Relaxed structures: amorphous Ta48Ti26W26 oxide

A learned potential made each cell by melting and quenching, and DFT then relaxed it at 0 K.

A cell of the glass, with its volume free (O72Ta14Ti8W7), relaxed in r2SCAN+rVV10:
101
Lattice="11.1442 0 0 0 11.1442 0 0 0 11.1442" pbc="T T T"
O 1.831 1.667 0.205
Ta 3.489 2.731 0.151
O 6.581 7.491 0.244
O 4.118 6.097 0.292
W 4.708 7.824 0.33
Ta 8.316 6.675 0.359
O 9.473 3.149 0.562
O 9.051 8.501 0.599
O 0.257 10.244 0.568
O 3.028 8.589 0.687
O 5.279 9.769 0.809
O 8.604 0.159 0.902
O 4.562 1.455 1.242
Ti 1.148 0.729 1.587
O 3.423 3.989 1.624
O 8.596 5.857 2.036
O 2.82 10.956 2.029
W 4.96 10.999 2.041
O 6.01 4.849 2.093
W 4.354 5.545 2.207
O 4.909 7.367 2.206
O 7.601 2.507 2.316
O 10.433 1.509 2.424
O 2.496 6.338 2.576
O 6.601 0.197 2.657
Ta 8.561 0.858 2.669
O 1.675 2.108 2.686
Ta 7.921 4.244 2.948
O 0.453 4.695 2.876
O 0.03 7.749 3.062
O 9.183 10.07 3.086
O 0.808 10.76 3.303
Ta 0.293 2.93 3.627
O 4.464 10.215 3.641
Ta 1.039 6.272 3.693
O 9.483 3.605 3.849
Ta 10.734 9.451 3.795
Ti 2.659 10.586 3.96
O 4.33 5.48 4.054
O 6.964 4.504 4.476
O 8.701 0.957 4.595
O 2.036 9.068 4.764
O 2.836 0.965 4.945
O 1.758 3.496 4.949
O 11.074 1.731 5.108
O 10.672 5.938 5.14
O 2.177 6.483 5.284
O 4.569 3.569 5.65
O 10.567 9.588 5.601
Ta 3.824 5.556 5.878
W 9.466 1.901 6.043
Ta 3.03 2.506 6.022
O 7.791 2.662 6.199
Ti 6.669 4.089 6.3
O 5.622 5.895 6.477
Ti 2.355 8.41 6.509
O 10.235 3.49 6.821
O 8.087 5.124 6.84
Ta 9.96 5.46 6.757
O 5.865 8.856 6.971
O 3.677 7.172 7.108
O 4.118 1.235 7.205
O 2.882 4.483 7.185
O 8.64 9.536 7.174
O 3.105 9.907 7.163
O 9.642 0.691 7.287
O 6.816 0.414 7.408
O 0.823 8.364 7.421
Ti 10.641 9.873 7.45
O 1.855 2.251 7.641
O 9.712 7.115 7.616
O 0.828 11.04 7.71
O 5.935 3.173 7.904
W 7.112 9.781 7.986
O 0.41 5.489 8.119
Ta 5.542 7.19 8.113
Ti 2.549 0.158 8.209
Ta 1.568 3.955 8.523
W 5.472 1.138 8.637
O 7.137 7.89 8.79
O 5.733 5.524 8.985
O 8.412 3.235 9.075
Ti 10.898 7.245 9.059
O 5.374 10.558 9.112
O 10.407 9.207 9.268
O 3.88 1.591 9.629
O 0.107 3.262 9.554
O 4.556 7.942 9.62
Ta 6.534 3.925 9.665
O 7.927 10.146 9.672
O 2.413 10.391 9.758
O 6.553 1.813 9.918
O 10.004 0.789 10.022
O 2.598 4.033 10.017
W 9.708 2.552 10.11
O 1.266 7.643 10.053
O 9.839 6.497 10.317
O 7.613 5.072 10.747
O 5.139 3.621 10.836
Ti 1.631 9.2 10.842
Ta 9.418 10.098 10.842

A cell of the glass, with its volume free (O73Ta14Ti7W8), relaxed in r2SCAN+rVV10:
102
Lattice="11.2839 0 0 0 11.2839 0 0 0 11.2839" pbc="T T T"
O 4.291 4.113 0.034
O 7.177 5.419 0.635
O 4.628 10.928 0.619
Ta 1.72 1.798 0.814
Ti 5.033 5.601 0.816
Ta 7.644 1.402 0.853
Ta 10.884 10.93 0.87
O 5.783 1.955 1.133
O 9.575 6.951 1.099
O 1.748 3.565 1.212
Ta 7.748 7.312 1.292
O 2.959 8.645 1.31
W 4.583 9.081 1.361
O 3.434 5.991 1.538
O 9.186 0.417 1.623
Ti 1.78 5.41 1.609
O 10.902 9.274 1.634
O 5.646 7.561 1.698
O 0.654 0.737 2.031
O 8.046 3.106 1.983
O 3.17 1.401 2.105
O 8.12 8.921 2.236
O 1.2 7.063 2.32
O 6.872 0.175 2.405
Ta 4.871 0.77 2.381
O 5.53 4.511 2.472
Ta 10.726 7.44 2.551
O 4.66 10.123 2.896
W 7.223 4.41 2.956
O 7.774 6.129 3.041
Ta 8.313 10.509 3.247
O 10.479 5.665 3.285
O 1.549 4.66 3.491
O 10.089 10.84 4.036
O 5.283 1.508 4.141
O 10.278 8.342 4.14
O 10.878 2.559 4.153
O 8.283 1.13 4.352
O 7.151 3.611 4.542
W 0.233 4.859 4.711
O 7.637 9.804 4.756
W 10.181 1.275 5.122
Ta 6.724 1.708 5.329
O 9.692 4.771 5.461
O 0.803 6.373 5.489
O 1.16 9.06 5.503
O 5.801 6.09 5.575
Ta 10.549 9.476 5.645
O 0.201 0.314 5.875
O 3.262 7.284 6.015
O 5.636 9.01 5.979
O 8.904 8.351 6.227
O 6.622 0.147 6.32
O 0.504 3.833 6.256
O 9.322 2.296 6.388
W 5.078 7.365 6.463
O 9.283 10.755 6.604
W 1.57 7.739 6.803
Ta 7.467 9.649 6.798
O 6.445 2.706 6.951
Ti 10.079 4.045 7.051
O 11.001 8.277 7.219
O 7.025 7.718 7.533
O 9.934 5.81 7.777
O 2.344 8.976 7.88
Ti 9.208 7.501 8.026
O 1.29 6.518 8.197
O 4.743 7.083 8.253
O 8.61 3.658 8.513
O 8.635 9.348 8.509
O 7.927 0.609 8.56
Ta 7.245 2.316 8.594
O 3.662 3.765 8.583
O 0.284 10.461 8.578
O 6.101 9.692 8.651
O 10.316 1.502 8.751
Ti 9.679 11.006 8.761
O 0.04 3.989 8.883
O 5.388 1.42 9.257
O 7.694 6.299 9.295
Ta 6.221 7.7 9.439
O 3.488 10.763 9.434
W 1.772 9.994 9.496
Ta 0.005 5.869 9.579
O 10.247 7.438 9.602
O 6.291 3.649 9.756
Ti 10.281 2.821 9.917
W 4.356 2.983 9.917
Ta 5.359 10.824 9.987
Ti 7.92 4.793 10.232
O 1.542 8.515 10.319
O 5.279 6.432 10.541
O 9.865 10.764 10.54
O 3.01 1.915 10.579
O 9.682 4.807 10.562
O 8.371 2.396 10.661
O 5.079 8.945 10.726
O 7.441 8.13 10.944
O 6.97 0.067 10.959
O 1.294 11.092 11.034
O 0.97 5.737 11.174
O 11.219 2.047 11.251

A cell of the glass, with its volume free (O72Ta14Ti8W7), relaxed in r2SCAN+rVV10:
101
Lattice="11.3964 0 0 0 11.3964 0 0 0 11.3964" pbc="T T T"
Ta 5.42 0.519 0.078
O 2.933 8.399 0.091
O 10.186 2.243 0.273
O 4.439 2.253 0.411
O 6.426 6.482 0.393
O 8.716 7.877 0.434
O 2.091 3.073 0.522
Ti 0.269 3.277 0.709
O 4.083 4.931 0.904
Ta 8.659 1.519 1.017
O 3.912 11.103 0.953
Ta 8.213 6.309 1.46
Ti 3.184 9.561 1.502
Ta 11.299 10.722 1.532
O 9.334 11.268 1.492
O 6.401 0.103 1.947
Ta 3.444 3.221 1.962
O 1.494 9.814 2.007
O 9.829 5.819 2.289
O 8.233 2.661 2.405
O 11.348 3.528 2.479
O 0.273 0.777 2.614
O 7.116 5.153 2.57
O 4.241 8.812 2.712
O 10.475 9.287 2.731
O 5.223 3.056 2.756
O 2.745 4.688 2.914
O 7.95 7.845 2.908
O 2.469 2.077 3.084
Ti 6.826 3.555 3.323
Ti 10.849 5.009 3.617
W 6.142 0.063 3.749
W 9.041 9.012 3.777
O 4.544 0.598 3.932
O 0.715 6.232 3.945
Ta 0.826 2.042 4.114
O 8.456 10.704 4.28
O 7.183 1.468 4.388
O 3.536 6.842 4.519
O 5.996 9.798 4.508
O 10.343 1.658 4.61
Ta 2.348 5.414 4.634
Ta 4.311 8.627 4.646
O 0.85 3.836 4.727
O 9.506 4.79 4.881
O 6.604 4.002 5.115
O 9.629 8.217 5.164
O 3.043 9.629 5.24
Ti 8.865 1.035 5.306
O 3.668 3.989 5.338
O 1.554 1.317 5.68
O 7.395 6.424 6.116
O 5.623 1.783 6.332
Ta 8.292 4.639 6.324
O 5.225 7.906 6.305
Ta 5.062 3.612 6.506
O 1.831 5.813 6.491
O 8.629 2.67 6.58
O 9.176 0.261 6.889
W 5.924 6.533 7.224
O 4.386 5.521 7.309
O 3.547 0.25 7.436
O 1.664 3.374 7.434
O 6.536 4.552 7.483
Ta 2.162 1.469 7.552
O 6.083 10.565 7.786
Ti 5.284 0.842 7.861
O 9.079 5.133 7.888
O 4.094 2.725 7.988
O 0.672 0.396 8.166
W 1.761 5.065 8.16
Ta 8.805 1.574 8.292
O 7.056 1.491 8.586
O 0.09 5.057 8.646
O 6.387 7.342 8.747
O 1.918 6.993 8.845
O 4.207 8.971 8.767
O 10.629 9.42 8.796
Ti 6.169 9.372 9.081
O 9.439 3.096 9.261
O 7.983 9.316 9.421
O 2.283 1.803 9.518
O 2.816 4.466 9.545
O 1.694 9.731 9.547
O 9.812 0.421 9.576
O 9.873 6.849 9.6
W 0.003 10.841 9.614
O 4.793 1.1 9.738
W 2.831 8.317 9.661
Ta 9.789 4.915 9.805
Ti 3.657 2.757 10.046
O 5.494 4.168 10.075
O 4.132 6.781 10.064
Ta 9.448 8.521 10.223
O 5.815 10.236 10.641
W 5.073 5.603 11.009
O 11.235 4.663 11.101
O 10.746 9.583 11.222
O 0.579 0.2 11.257
O 7.197 1.372 11.266
O 8.618 5.15 11.289

A cell of the glass, with its volume free (O73Ta14Ti7W8), relaxed in r2SCAN+rVV10:
102
Lattice="11.5463 0 0 0 11.5463 0 0 0 11.5463" pbc="T T T"
W 7.656 5.892 0.003
Ti 6.814 11.344 0.062
O 6.935 4.307 0.18
Ta 4.33 1.783 0.318
O 2.426 6.429 0.596
O 11.212 0.961 0.821
O 8.655 11.495 0.96
O 2.737 1.029 1.101
O 6.092 1.685 1.142
O 1.04 3.355 1.142
O 8.941 2.598 1.307
Ta 3.772 5.209 1.339
O 4.143 3.369 1.43
O 6.114 10.597 1.552
W 1.069 1.532 1.722
O 7.974 6.457 1.691
O 5.225 6.141 1.854
O 0.024 6.267 2.004
O 10.435 9.413 2.01
Ti 7.338 2.729 2.082
O 1.771 8.692 2.222
Ti 9.36 10.849 2.539
Ta 0.719 4.613 2.677
Ta 0 8.099 2.664
O 7 4.274 2.908
O 2.468 5.079 2.875
O 0.985 0.239 3.033
O 6.344 8.057 3.134
Ti 6.08 9.787 3.189
O 4.102 10.033 3.221
O 0.612 2.582 3.29
Ta 6.69 6.151 3.268
O 7.984 10.227 3.371
O 7.599 1.703 3.661
O 10.069 0.479 3.827
O 10.136 7.422 3.898
W 2.724 9.069 3.853
O 3.375 7.541 4.189
O 11.48 4.749 4.365
O 5.187 5.703 4.429
O 0.686 8.746 4.358
O 7.965 6.248 4.642
Ta 0.373 1.109 4.791
O 2.387 0.916 4.957
O 3.277 3.654 5.046
O 5.906 9.981 5.114
Ta 8.633 1.334 5.163
O 10.306 2.332 5.359
W 9.397 7.184 5.521
O 4.949 1.623 5.56
O 2.474 9.786 5.583
W 4.412 4.858 5.844
O 0.075 11.175 5.846
O 8.411 11.219 6.034
W 3.368 1.929 6.134
O 1.051 2.5 6.115
O 8.098 8.343 6.086
Ta 11.336 3.973 6.216
O 10.597 8.405 6.294
O 6.078 4.321 6.427
O 9.953 5.691 6.358
Ta 0.74 9.363 6.393
O 7.878 2.387 6.52
Ta 7.028 9.95 6.531
O 3.685 6.121 6.754
O 1.164 5.043 6.866
O 1.454 7.761 7.094
O 3.743 3.484 7.434
O 6.133 11.252 7.573
O 3.42 0.856 7.651
Ta 6.831 3.33 7.913
O 10.605 3.551 7.873
O 6.56 8.733 8.016
O 0.628 10.091 8.184
Ta 1.252 6.318 8.297
O 5.864 1.964 8.638
Ti 4.853 0.26 8.712
O 8.263 4.075 8.853
O 5.702 4.625 8.917
O 11.168 5.899 9.019
O 4.479 7.154 9.133
O 4.47 10.052 9.132
Ti 4.048 4.159 9.213
O 2.529 5.308 9.275
Ti 9.97 4.406 9.392
Ta 5.655 8.646 9.635
O 1.79 7.699 9.718
W 0.456 10.927 9.84
O 10.38 0.256 10.014
O 1.744 0.517 10.056
O 3.814 2.732 10.368
O 7.805 1.216 10.523
O 10.257 3.053 10.535
W 3.26 7.067 10.567
O 6.715 7.127 10.632
O 6.846 9.885 10.593
O 5.114 0.426 10.725
O 9.24 5.69 10.772
O 4.247 5.32 11.001
O 0.559 9.786 11.122
Ta 9.441 1.486 11.271
O 4.187 8.409 11.281

A cell of the glass, with its volume free (O72Ta14Ti8W7), relaxed in r2SCAN+rVV10:
101
Lattice="11.2084 0 0 0 11.2084 0 0 0 11.2084" pbc="T T T"
O 3.8 8.297 0.147
O 6.895 2.29 0.252
Ta 5.737 7.601 0.343
O 2.107 2.655 0.424
O 7.678 7.456 0.49
Ta 8.339 0.863 0.591
W 2.987 9.855 0.581
Ti 9.747 4.073 0.737
O 0.864 7.366 0.753
O 1.217 9.859 0.802
O 9.543 2.26 0.927
W 1.775 4.309 0.936
O 4.316 1.711 1.009
O 5.639 4.007 1.512
O 6.614 0.316 1.566
O 5.933 9.027 1.71
O 0.204 4.334 1.79
Ti 5.751 2.085 1.901
O 5.1 6.612 1.97
O 3.742 10.597 2.026
O 9.079 11.093 1.978
O 3.017 4.797 2.139
O 10.086 8.782 2.101
O 8.699 4.423 2.194
W 0.622 8.354 2.228
O 2.532 8.462 2.684
W 5.846 10.302 2.96
Ta 4.794 5.187 3.11
O 7.268 2.53 3.26
O 0.714 10.004 3.404
O 5.294 0.913 3.481
Ti 9.326 9.969 3.48
O 0.364 7.122 3.573
O 7.392 10.031 3.785
W 8.149 3.957 3.875
O 6.537 4.988 3.867
O 4.284 3.317 3.998
Ta 2.552 9.921 3.997
O 9.153 5.658 4.188
O 4.63 9.705 4.174
O 2.811 0.603 4.27
O 9.679 2.99 4.413
O 9.474 8.467 4.622
O 9.696 0.036 4.682
O 4.1 6.003 4.689
Ta 4.217 1.716 4.896
Ta 10.265 6.792 5.016
Ti 10.17 1.554 5.451
O 2.158 9.189 5.636
O 0.399 5.455 5.708
O 0.694 1.273 5.935
O 7.83 3.981 5.924
O 5.769 1.459 5.985
O 4.855 8.039 6.207
W 4.378 6.374 6.574
O 8.927 6.466 6.589
O 6.066 5.643 6.666
O 3.427 1.294 6.778
O 10.917 7.965 6.812
O 3.292 4.684 6.926
O 9.293 1.635 7.029
O 2.39 6.971 6.966
Ta 1.438 4.99 7.16
Ta 1.399 8.561 7.384
W 7.685 4.912 7.467
O 7.26 8.601 7.487
Ta 1.565 1.072 7.636
O 0.768 3.225 7.579
Ta 5.297 0.616 7.672
Ta 9.002 7.976 7.824
O 4.634 10.097 7.847
O 1.668 10.428 7.826
O 9.572 9.848 7.883
O 7.143 0.197 7.989
O 9.351 4.328 8.107
Ti 5.549 8.501 8.175
O 4.606 6.9 8.393
Ta 8.943 0.3 8.518
O 0.57 5.734 8.625
O 11.033 1.004 8.674
O 6.745 3.976 8.694
O 7.802 6.459 8.75
Ta 10.393 2.916 8.869
O 2.342 1.9 9.142
O 5.035 1.463 9.256
O 1.308 8.169 9.251
O 9.846 7.621 9.517
O 8.858 2.032 9.569
O 5.94 8.65 9.948
Ti 0.459 6.779 10.168
O 4.374 3.617 10.313
O 11.007 3.565 10.441
O 8.668 10.884 10.355
Ti 3.601 1.911 10.461
Ti 8.571 6.435 10.54
O 3.318 11.057 10.543
O 5.813 5.88 10.725
Ta 6.14 4.016 10.765
O 1.847 5.447 10.768
O 8.159 4.609 10.884
O 10.213 5.899 11.193

A cell of the glass, with its volume free (O73Ta14Ti7W8), relaxed in r2SCAN+rVV10:
102
Lattice="11.2937 0 0 0 11.2937 0 0 0 11.2937" pbc="T T T"
O 6.376 5.004 0.256
O 8.785 0.327 0.451
O 1.277 3.542 0.478
O 1.57 10.023 0.624
Ta 1.365 5.596 0.655
O 10.704 5.814 0.703
O 1.488 7.526 0.738
Ta 8.768 9.772 0.742
O 2.928 1.142 0.957
O 4.601 3.44 1.044
O 7.502 2.482 1.075
O 5.66 8.035 1.216
O 10.406 9.032 1.286
O 5.646 0.77 1.683
W 6.441 4.247 1.835
Ta 4.216 1.835 2.127
Ta 7.629 0.795 2.232
O 7.696 10.107 2.214
Ti 0.727 9.429 2.266
O 1.991 5.297 2.365
O 8.142 4.476 2.513
O 5.844 5.659 2.816
O 9.298 1.006 3.042
O 2.601 10.123 2.983
O 0.053 10.853 3.04
O 0.569 2.339 3.112
O 5.693 3.035 3.196
O 10.862 4.715 3.15
O 3.112 3.247 3.533
Ta 1.311 4.065 3.693
O 0.966 8.188 3.725
O 6.935 0.622 4.037
O 4.145 1.104 3.988
O 3.589 7.418 3.973
O 7.604 7.556 3.965
Ta 9.291 4.455 4.124
Ta 10.938 1.114 4.151
Ta 2.993 10.906 4.54
Ti 6.227 6.19 4.585
O 9.76 9.277 4.637
O 9.63 2.761 4.705
O 1.664 5.676 4.846
O 1.483 0.569 4.923
W 2.135 7.411 4.908
Ta 4.548 3.202 4.959
O 7.578 5.141 5.079
O 4.885 4.996 5.217
W 8.328 8.583 5.273
O 0.98 3.349 5.502
O 10.016 5.52 5.506
O 4.834 10.403 5.547
O 2.677 9.326 5.699
Ta 6.463 0.435 5.845
O 5.93 2.286 5.799
O 5.883 7.672 5.819
O 7.394 9.991 5.968
O 10.578 0.894 6.106
O 3.395 2.78 6.441
O 3.338 7.219 6.548
W 4.467 8.648 6.451
O 8.037 1.132 6.732
O 8.77 7.537 6.657
O 0.731 7.555 6.712
Ti 8.942 5.627 7.005
Ta 1.751 3.369 7.226
O 9.122 3.643 7.241
W 9.599 1.927 7.309
O 1.626 5.175 7.468
O 5.548 0.434 7.697
O 7.287 5.561 7.788
O 0.219 2.615 8.023
O 4.808 9.056 8.077
O 10.249 5.865 8.309
W 0.738 6.692 8.254
O 9.454 1.409 8.991
O 2.367 7.185 9.006
O 4.993 4.741 9.155
O 2.473 3.24 9.271
W 5.415 0.595 9.478
Ti 6.828 5.409 9.498
O 1.534 10.086 9.461
O 3.485 0.408 9.578
O 0.079 7.817 9.605
O 7.158 0.975 9.799
O 7.504 3.558 9.765
O 5.926 7.095 9.832
O 0.663 5.177 9.917
O 5.001 2.247 10.117
Ti 0.585 3.142 10.21
O 8.389 6.083 10.267
O 0.6 1.296 10.446
Ta 3.955 3.914 10.353
Ti 10.012 5.395 10.407
Ta 1.861 8.481 10.387
Ti 8.326 2.273 10.523
O 10.013 3.493 10.55
O 5.552 10.424 10.575
Ta 2.028 0.192 10.741
O 3.746 8.638 10.688
W 5.622 8.507 10.878
O 7.627 8.914 10.86
O 3.099 5.434 11.082
